Relaxed structures: amorphous Ge26Se45S18Te11

A learned potential made each cell by melting and quenching, and DFT then relaxed it at 0 K.

A cell of the glass, with its volume free (26 Ge, 18 S, 45 Se and 11 Te atoms), relaxed in r2SCAN+rVV10:
100
Lattice="14.4994 0 0 0 14.4994 0 0 0 14.4994" pbc="T T T"
S 1.975 8.324 0.405
Se 8.708 2.827 0.726
Ge 10.695 9.266 0.687
S 7.327 12.175 0.872
Te 4.982 1.03 1.12
Ge 14.131 3.224 1.051
Se 14.428 5.558 1.421
Ge 5.497 11.077 1.559
Se 1.42 1.779 1.665
Se 10.936 11.397 1.717
Se 5.96 8.809 2.104
Se 10.524 7.588 2.37
Se 12.324 2.831 2.533
Se 14.222 8.901 2.541
Te 2.776 13.119 2.52
Ge 7.717 3.53 2.768
Se 5.915 5.101 2.754
Se 13.437 13.676 3.041
Se 9.921 0.121 3.16
Se 2.866 6.398 3.357
S 4.872 12.206 3.398
Ge 0.432 0.98 3.7
Ge 12.312 8.247 3.745
Ge 4.306 8.269 3.761
Se 6.742 1.682 3.929
Se 9.621 4.446 3.868
Ge 1.301 8.058 4.081
S 2.741 9.774 4.265
Se 11.653 13.643 4.511
Te 13.853 3.12 4.655
Se 2.325 14.417 4.755
S 12.867 6.425 4.939
S 11.54 10.025 4.862
Ge 8.716 0.882 5.001
Ge 6.304 5.674 5.054
Se 8.621 6.144 5.193
Se 4.077 2.756 5.584
Se 5.511 7.81 5.748
Te 13.471 11.066 5.816
Se 0.111 7.302 6.049
S 9.869 2.241 6.373
Se 8.106 13.776 6.63
Se 5.721 4.037 6.68
Te 1.909 3.29 6.879
Te 13.852 14.384 7.333
Se 2.815 11.686 7.463
Se 11.366 8.206 7.849
Te 2.374 9.162 7.873
Ge 9.047 0.983 8.034
Ge 13.067 9.87 8.13
Te 1.749 0.847 8.198
Se 9.588 4.824 8.325
Se 8.443 11.055 8.575
Te 4.788 12.51 8.787
Se 7.131 1.836 9.147
Se 13.004 3.345 9.245
Ge 12.54 1.009 9.296
Se 5.904 8.577 9.269
Ge 10.301 9.747 9.294
Se 0.437 9.263 9.462
S 10.469 0.202 9.568
Se 7.815 5.558 9.665
S 12.022 11.091 9.721
Ge 11.078 4.419 10.122
S 4.093 2.162 10.217
Se 4.054 5.697 10.173
Ge 7.52 9.864 10.397
Ge 7.785 3.474 10.808
Se 11.837 6.526 10.855
S 2.286 2.723 11.007
S 9.316 8.67 10.982
Se 13.74 14.38 11
Ge 4.594 7.81 11.065
Se 3.701 13.026 11.063
S 2.958 9.288 11.478
Ge 4.719 0.538 11.784
Se 9.952 3.175 11.804
Ge 2.741 4.754 11.925
S 6.534 11.071 11.995
S 0.884 5.982 12.181
Se 7.02 0.3 12.446
Se 9.869 12.059 12.483
Se 6.245 3.947 12.576
Ge 13.408 0.668 13.216
S 13.839 2.853 13.338
Se 5.466 7.682 13.275
Te 11.593 6.167 13.39
S 13.527 11.998 13.457
Se 3.34 1.031 13.648
Te 12.666 8.673 13.612
Ge 3.593 9.1 13.604
Ge 8.083 10.999 13.613
Ge 6.748 2.1 14.029
Se 3.368 4.679 14.23
Ge 11.428 12.53 14.194
S 0.165 13.538 14.231
Se 11.326 0.39 14.329
Ge 1.548 6.186 14.319
Se 8.542 8.778 14.286
Se 3.828 11.351 14.389

A cell of the glass, with its volume free (26 Ge, 18 S, 45 Se and 11 Te atoms), relaxed in r2SCAN+rVV10:
100
Lattice="14.4974 0 0 0 14.4974 0 0 0 14.4974" pbc="T T T"
Te 10.774 2.768 0.22
Ge 1.263 12.738 0.444
Ge 7.589 4.827 0.854
Ge 7.16 12.761 1.24
Se 1.777 6.036 1.258
Se 1.939 10.678 1.448
S 9.168 11.778 1.44
Se 10.876 7.462 1.547
Ge 1.875 3.706 1.836
Te 13.331 6.783 1.765
Se 5.32 11.358 1.818
Se 14.289 14.006 1.8
Se 6.182 6.427 2.019
S 7.176 0.158 2.415
Te 9.449 3.83 2.385
S 4.006 3.328 2.485
Te 12.059 10.905 3.144
Ge 4.514 5.349 3.314
Se 2.549 6.711 3.383
Se 0.425 2.877 3.531
Te 1.395 0.514 3.551
Se 10.76 0.187 3.7
Te 1.86 11.418 3.873
Ge 8.47 14.355 4.214
Te 14.188 9.774 4.402
Se 8.364 7.463 4.615
Se 5.188 13.125 4.766
Ge 11.539 12.752 4.897
Se 4.514 9.305 4.954
Se 8.158 12.264 5.322
S 7.648 1.571 5.415
Se 12.444 7.179 5.496
Se 13.829 5.27 5.621
Se 5.173 5.419 5.578
Ge 6.171 7.617 5.563
Se 3.823 2.042 5.865
Ge 5.732 0.581 6.084
Se 9.444 8.966 6.078
Se 13.353 13.536 6.202
S 10.047 12.337 6.486
Te 4.896 11.223 6.593
Se 10.474 4.289 6.705
Se 1.309 7.908 7.192
S 1.417 11.563 7.435
Ge 13.435 8.037 7.503
Ge 12.635 4.648 7.611
Ge 13.746 11.845 7.814
Se 6.339 7.714 7.911
S 12.436 9.999 7.992
Se 3.301 2.166 8.218
S 7.301 3.615 8.17
Ge 8.61 8.229 8.197
S 5.977 0.119 8.258
S 9.6 0.838 8.363
Se 13.398 2.564 8.458
Te 2.038 4.312 8.492
Ge 1.752 9.712 8.642
Ge 9.327 4.509 8.718
Ge 7.557 1.554 9.023
Se 12.949 6.414 9.192
S 3.893 9.645 9.2
Se 3.752 5.873 9.516
S 9.405 6.617 9.49
Se 9.296 9.937 9.777
Se 13.471 13.026 9.871
Se 10.684 0.276 10.181
Se 6.332 11.846 10.331
Ge 11.993 2.296 10.376
Se 2.711 13.093 10.551
Se 0.614 9.603 10.703
Se 10.388 3.952 10.81
Ge 4.118 11.225 10.823
Se 6.912 4.894 10.949
S 6.094 8.113 11.023
Ge 0.686 11.952 11.078
S 7.381 1.268 11.23
Ge 7.393 9.902 11.208
Se 3.857 2.634 11.733
Ge 3.394 4.98 11.705
Ge 6.193 2.983 12.069
Se 1.106 5.559 12.084
Se 10.353 12.07 12.225
Se 13.361 1.939 12.337
Ge 6.534 6.528 12.576
Se 3.833 10.337 13.001
Ge 0.005 3.87 13.3
Se 14.25 11.954 13.261
S 7.526 9.882 13.43
Se 4.414 6.121 13.561
Te 11.539 13.786 13.643
S 6.445 13.373 13.699
Se 9.406 0.689 14.02
Se 8.464 6.565 13.962
Ge 9.499 10.729 13.994
Te 11.459 9.099 14.135
Se 12.731 5.144 14.282
Ge 4.577 12.239 14.255
S 3.062 13.898 14.34
Se 6.688 2.816 14.403
S 1.423 2.565 14.465

A cell of the glass, with its volume free (26 Ge, 18 S, 45 Se and 11 Te atoms), relaxed in r2SCAN+rVV10:
100
Lattice="14.6326 0 0 0 14.6326 0 0 0 14.6326" pbc="T T T"
Se 4.595 7.377 0.065
Se 7.981 6.962 0.191
Ge 1.149 11.75 0.192
Se 7.15 14.093 0.244
Ge 9.611 5.225 0.375
S 10.425 1.341 0.612
Se 13.449 14.225 0.81
S 6.849 9.996 0.927
Se 2.51 7.539 1.123
Ge 4.677 2.067 1.294
Ge 8.384 1.114 1.422
Se 6.909 3.121 1.432
S 3.384 3.864 1.431
S 0.063 5.108 1.361
Se 10.66 9.67 1.402
Ge 8.76 11.084 1.366
Se 14.438 10.269 1.492
Se 13.006 3.688 1.6
Se 2.54 13.119 1.562
Ge 0.633 14.228 2.377
Se 9.686 4.403 2.546
Ge 6.409 9.342 3.027
Se 6.214 6.998 3.199
Se 12.486 7.091 3.156
Se 4.711 1.005 3.442
Se 1.22 1.657 3.443
S 4.451 10.348 3.391
Ge 9.948 6.83 3.482
Se 8.322 12.133 3.461
S 12.182 0.865 3.581
Ge 13.671 2.575 3.576
Se 8.631 0.936 3.781
Ge 6.687 2.286 3.785
S 0.07 12.755 3.969
Se 8.136 10.04 4.507
Se 1.504 8.98 4.851
Ge 13.022 13.865 4.86
S 11.548 12.204 5.044
Ge 12.49 5.992 5.17
Se 4.911 6.984 5.206
Ge 3.858 9.133 5.153
Se 6.726 3.948 5.43
Se 13.744 3.929 5.537
Se 10.26 5.778 5.775
Te 2.448 4.03 5.997
S 10.428 12.89 6.628
S 1.95 12.249 6.683
S 13.509 0.025 6.891
Te 4.797 3.069 6.896
Se 13.298 7.527 6.879
Ge 1.019 7.861 6.857
Se 5.362 13.694 6.856
Se 4.793 9.818 7.234
Se 2.56 6.151 7.513
Ge 3.92 12.002 7.668
Se 8.539 0.494 8.001
Se 13.136 10.964 7.966
Ge 12.248 13.166 7.97
Ge 0.788 11.273 8.345
Te 7.946 8.073 8.492
Se 10.299 9.085 8.671
Se 1.403 9.059 8.913
Ge 6.546 14.183 8.896
S 10.914 2.82 9.34
Se 14.54 1.833 9.415
Te 13.946 5.767 9.412
Te 9.131 5.774 9.5
Ge 8.983 1.838 9.895
Te 7.725 12.029 9.859
Te 6.924 3.394 10.068
Se 3.575 12.312 10.09
Se 1.234 12.692 10.192
Se 11.951 13.738 10.232
Se 5.524 1.148 10.341
Ge 12.411 1.461 10.356
Ge 10.616 7.704 10.634
Te 0.788 3.807 10.729
Te 4.572 9.483 10.753
Se 5.668 7.142 11.091
Se 12.893 7.297 11.165
S 9.125 0.579 11.772
S 1.932 7.332 12.036
Te 6.336 11.135 12.032
Se 9.937 9.322 12.287
S 3.919 4.286 12.426
Se 12.532 2.084 12.643
Ge 3.962 6.517 12.581
Ge 10.201 2.016 13.111
Se 8.877 3.957 13.113
S 2.542 10.616 13.51
Se 14.445 13.236 13.54
Se 2.093 1.369 13.645
Ge 1.58 8.598 13.845
Se 4.396 0.907 13.868
Ge 2.464 3.68 14.021
S 0.523 4.813 14.029
Te 9.099 12.697 14.026
Se 13.91 8.99 14.209
Ge 9.981 8.146 14.33
S 11.412 6.436 14.396

A cell of the glass, with its volume free (26 Ge, 18 S, 45 Se and 11 Te atoms), relaxed in r2SCAN+rVV10:
100
Lattice="14.6576 0 0 0 14.6576 0 0 0 14.6576" pbc="T T T"
S 6.444 6.435 0.334
Se 5.3 2.383 0.408
S 8.125 9.774 0.427
Ge 3.821 9.98 0.399
Ge 13.662 3.682 1.042
Ge 3.444 1.042 1.15
Te 7.284 14.192 1.149
Se 11.143 7.588 1.219
S 11.415 11.455 1.166
Se 1.711 10.636 1.31
S 13.164 1.587 1.513
Ge 6.869 8.281 1.536
Ge 10.08 9.688 1.525
Se 9.064 4.021 1.587
Ge 7.216 5.425 2.184
Se 4.25 13.771 2.3
Se 4.919 9.304 2.405
Se 2.179 2.463 2.574
Se 0.438 13.595 2.555
Ge 0.18 1.218 2.944
S 14.086 4.843 2.901
S 10.498 4.963 2.948
Se 7.425 12.363 2.949
S 5.507 4.364 3.182
S 7.869 7.268 3.293
Ge 11.304 11.734 3.413
S 9.883 10.002 3.748
Ge 2.456 13.449 3.819
Se 10.807 14.007 3.948
Se 7.437 1.302 4.161
Se 12.46 7.646 4.295
Se 1.752 7 4.413
Ge 8.497 13.828 4.444
Se 10.868 3.47 4.557
Ge 13.241 3.707 4.63
Se 13.366 11.408 4.57
Se 2.633 11.359 4.938
S 14.166 1.702 5.012
Ge 5.618 4.884 5.352
S 2.585 0.162 5.596
Ge 14.338 7.013 5.564
Ge 12.633 9.501 5.753
Se 5.083 7.119 5.953
Se 3.672 3.784 6.121
Ge 2.955 6.074 6.229
Ge 7.696 2.122 6.36
Se 7.716 4.488 6.35
Se 13.965 4.886 6.587
Se 8.076 12.923 6.609
Se 10.5 9.81 6.785
Ge 2.696 12.904 6.754
S 9.793 1.684 7.035
S 14.375 8.765 6.974
Se 5.906 1.222 7.649
S 11.613 13.422 7.918
Ge 9.556 14.292 7.85
Se 4.691 12.656 8.051
Te 4.498 10.139 8.158
Se 1.736 6.165 8.269
Se 0.965 12.758 8.4
Ge 11.049 11.336 8.49
Se 14.479 1.711 8.569
Te 1.784 0.329 9.354
Se 12.443 8.267 9.569
Se 12.992 10.555 9.615
Ge 5.976 2.345 9.75
S 11.331 2.893 9.838
Se 3.997 3.687 9.754
Te 8.339 8.964 9.791
Se 2.519 9.619 9.751
Te 3.412 7.265 9.861
Se 9.091 11.414 9.945
Se 7.903 3.682 10.104
Se 8.74 14.478 10.081
Ge 13.408 2.377 10.604
Ge 9.486 2.002 10.734
Se 14.31 4.584 10.826
Ge 10.552 8.389 11.007
Se 5.528 0.644 11.382
Te 5.292 11.22 11.669
Te 13.363 13.351 11.862
Se 3.94 4.099 12.075
Se 10.414 6.367 12.227
Te 5.732 8.581 12.204
Te 1.117 12.084 12.151
Se 13.85 1.133 12.554
Se 11.137 9.923 12.739
S 9.365 2.06 12.947
Ge 4.29 1.917 12.958
Ge 13.932 5.099 13.079
Se 14.081 7.454 13.291
Se 3.481 8.29 13.439
Te 10.627 0.094 13.571
Ge 11.737 7.793 13.625
Te 8.489 13.055 13.653
S 2.616 0.64 13.755
Se 0.426 10.484 14.004
Se 5.047 11.842 14.136
Se 11.967 4.34 14.195
S 0.783 4.086 14.404

A cell of the glass, with its volume free (26 Ge, 18 S, 45 Se and 11 Te atoms), relaxed in r2SCAN+rVV10:
100
Lattice="14.5763 0 0 0 14.5763 0 0 0 14.5763" pbc="T T T"
Te 0.853 8.601 0.135
Se 11.689 14.346 0.071
Se 1.097 0.186 0.205
Se 7.561 5.009 0.568
Se 6.169 8.84 0.78
Se 13.008 3.049 0.912
Se 11.418 6.269 1.144
Se 3.859 5.987 1.242
S 13.778 11.802 1.204
Ge 13.691 14.049 1.324
Se 0.014 6.679 1.483
Ge 5.135 0.154 2.221
Se 5.388 12.358 2.279
Se 1.89 3.149 2.438
Ge 4.814 7.807 2.414
Ge 1.875 5.534 2.481
Se 7.215 1.234 2.555
Ge 14.209 2.588 2.901
Se 9.036 8.931 3.031
Se 3.172 9.425 2.964
Ge 10.428 7.02 3.139
Se 13.831 0.319 3.552
Se 3.585 0.932 3.869
S 8.963 5.542 3.953
Ge 4.248 11.269 4.029
S 13.285 4.046 4.302
S 0.002 9.449 4.282
S 5.669 7.202 4.418
Se 4.764 2.925 4.535
Ge 7.876 7.426 4.469
Se 2.322 12.496 4.615
Ge 7.678 0.338 4.712
S 12.1 7.029 4.656
S 8.531 12.833 4.697
Se 2.128 6.099 4.764
Se 11.2 10.93 5.212
Ge 12.636 9.058 5.337
Se 9.362 1.814 5.461
S 5.671 10.602 5.642
Ge 2.994 4.095 5.726
Ge 1.039 10.815 5.718
S 5.905 14.439 5.99
Ge 6.873 12.417 6.138
Se 1.504 2.331 6.348
Ge 14.037 3.509 6.366
S 8.437 8.104 6.529
Se 6.718 4.659 6.744
S 12.428 1.961 6.762
Se 2.332 9.281 6.97
Se 14.408 12.427 6.959
Ge 8.474 3.134 7.215
Ge 12.397 11.202 7.26
Se 10.202 4.713 7.612
S 12.89 9.04 7.589
Se 3.611 5.331 7.7
Se 14.109 5.53 7.654
Ge 8.302 6.202 7.673
S 3.824 12.778 8.129
S 7.611 12.188 8.225
Ge 3.054 10.733 8.69
S 11.155 12.396 8.661
S 12.168 1.666 8.753
Te 5.465 1.493 8.912
Se 7.945 1.872 9.187
Te 1.53 5 9.158
Ge 5.639 12.122 9.295
Se 13.399 14.52 9.43
Se 5.033 9.856 9.651
Se 8 7.032 9.849
Se 1.326 10.775 10.303
Te 0.728 1.147 10.605
Se 10.423 9.373 10.62
Te 6.481 5.125 10.778
Te 11.66 5.899 10.807
Ge 11.277 11.562 10.76
Te 4.24 2.712 11.181
Se 5.802 13.509 11.199
Se 12.369 8.183 11.53
Se 9.786 13.118 11.737
Se 7.38 10.073 12.007
Se 13.463 2.051 12.133
Te 1.195 7.514 12.126
Se 13.275 11.666 12.053
Te 2.195 12.331 12.126
Te 14.495 5.102 12.25
Se 5.189 6.672 12.301
Se 10.715 4.351 12.716
Ge 5.893 11.775 12.801
S 8.848 7.602 13.221
Ge 8.861 11.502 13.199
Te 5.765 2.335 13.392
Se 1.892 3.792 13.512
Se 3.765 10.951 13.553
Ge 6.838 6.985 14.002
Ge 0.202 2.256 14.106
Ge 9.616 5.793 14.249
Ge 12.204 12.07 14.183
S 7.325 12.639 14.335
Se 4.538 0.289 14.486
Se 10.501 10.463 14.558

A cell of the glass, with its volume free (26 Ge, 18 S, 45 Se and 11 Te atoms), relaxed in r2SCAN+rVV10:
100
Lattice="14.6519 0 0 0 14.6519 0 0 0 14.6519" pbc="T T T"
Se 1.722 0.959 0.18
Se 4.151 11.334 0.312
S 13.186 13.433 0.476
Ge 14.057 0.824 0.682
Se 1.828 3.317 0.703
S 7.487 6.767 0.737
Se 0.725 10.497 1.126
S 11.691 10.314 1.31
Ge 8.723 5.034 1.391
Se 1.975 6.333 1.421
Ge 14.257 6.779 1.666
Se 7.595 2.974 1.813
Se 13.097 4.755 2.046
Te 9.902 1.958 2.186
Se 11.456 8.377 2.355
Ge 0.344 3.463 2.582
Se 6.033 12.979 2.764
Se 13.919 1.371 3.002
Se 5.035 8.973 2.999
S 9.798 5.656 3.243
S 13.485 8.21 3.246
Se 3.176 0.666 3.617
Se 8.91 10.466 3.565
Ge 2.433 6.024 3.755
Te 10.968 13.999 4.136
Ge 9.926 3.629 4.181
Ge 4.241 13.297 4.267
Se 4.65 5.42 4.353
Se 2.452 11.667 4.387
Ge 7.575 12.226 4.407
S 1.296 4.202 4.485
Ge 3.363 9.502 4.59
Se 1.456 7.997 4.679
Ge 5.524 7.587 4.874
Se 12.365 12.241 5.309
Se 8.804 13.97 5.452
Se 8.011 3.243 5.551
Ge 8.188 9.645 5.701
Se 11.633 3.65 5.826
Se 7.697 7.317 5.752
Ge 3.3 0.831 6.006
S 6.514 11.116 6.043
S 4.88 13.913 6.344
Se 12.387 7.65 6.361
S 4.338 8.671 6.441
Se 1.112 0.135 6.594
Se 13.736 9.516 6.881
Se 3.777 2.875 7.117
Ge 9.726 3.189 7.173
Se 9.714 10.174 7.43
Te 12.337 13.371 7.628
Te 1.415 6.177 7.821
Te 10.505 7.876 8.066
S 9.825 1.261 8.324
Te 5.751 2.215 8.548
Ge 0.426 8.434 8.561
Se 14.275 12.107 8.649
Te 1.517 13.843 8.934
Se 9.271 4.64 8.999
S 1.998 10.01 8.97
Se 0.397 2.765 9.316
Se 4.697 0.241 9.778
Ge 0.244 5.067 9.837
S 12.8 5.868 9.981
Ge 9.585 2.579 10.12
S 4.278 7.443 10.075
Se 7.496 9.151 10.133
Se 8.505 13.22 10.194
Te 13.536 8.064 10.645
Ge 3.221 9.334 10.715
Te 10.413 11.743 10.915
Se 4.572 11.268 11.079
S 11.448 2.829 11.305
Se 7.656 2.174 11.39
Ge 6.084 7.697 11.356
Se 13.13 14.354 11.397
Te 1.211 2.071 11.653
Se 2.775 4.078 11.829
S 1.184 5.617 11.82
Se 7.102 5.607 11.773
Ge 8.84 9.934 11.917
Ge 8.125 14.611 12.125
Te 4.287 0.916 12.206
Se 1.929 8.84 12.647
Ge 11.709 1.104 12.7
S 13.087 10.789 12.674
Se 1.547 12.846 12.68
Se 10.117 8.167 12.855
Ge 13.878 12.849 13.065
Ge 5.486 10.558 13.169
Se 6.135 14.085 13.292
Ge 8.581 6.457 13.436
S 5.476 8.338 13.395
Se 7.709 11.184 13.623
Se 9.894 14.625 13.735
Ge 2.096 10.841 13.883
Se 10.066 4.74 14.109
S 12.839 2.315 14.201
Se 13.556 7.45 14.153
Ge 13.424 9.758 14.649
